Relaxed crystal structures

NaNb2TeSe3 (P3m1), relaxed in r2SCAN+rVV10:
{"group": "P3m1", "cell": {"a": 3.565, "c": 14.706}, "sites": [["Na", "1a", 0, 0, 0], ["Nb", "1a", 0, 0, 0.2547], ["Nb", "1b", "1/3", "2/3", 0.7484], ["Te", "1c", "2/3", "1/3", 0.6212], ["Se", "1c", "2/3", "1/3", 0.1422], ["Se", "1c", "2/3", "1/3", 0.3633], ["Se", "1c", "2/3", "1/3", 0.8593]]}

CrSe2 (P-3m1), relaxed in vdW-DF-cx:
{"group": "P-3m1", "cell": {"a": 3.327, "c": 6.041}, "sites": [["Cr", "1a", 0, 0, 0], ["Se", "2d", "1/3", "2/3", 0.2545]]}

Fe2VSe3 (Pmmn), relaxed in r2SCAN+rVV10:
{"group": "Pmmn", "origin": 2, "cell": {"a": 3.704, "b": 11.019, "c": 5.967}, "sites": [["V", "2b", 0.25, 0.75, 0.019], ["Fe", "4e", 0.25, 0.075, -0.0142], ["Se", "2a", 0.25, 0.25, 0.2482], ["Se", "4e", 0.25, 0.5835, 0.2821]]}
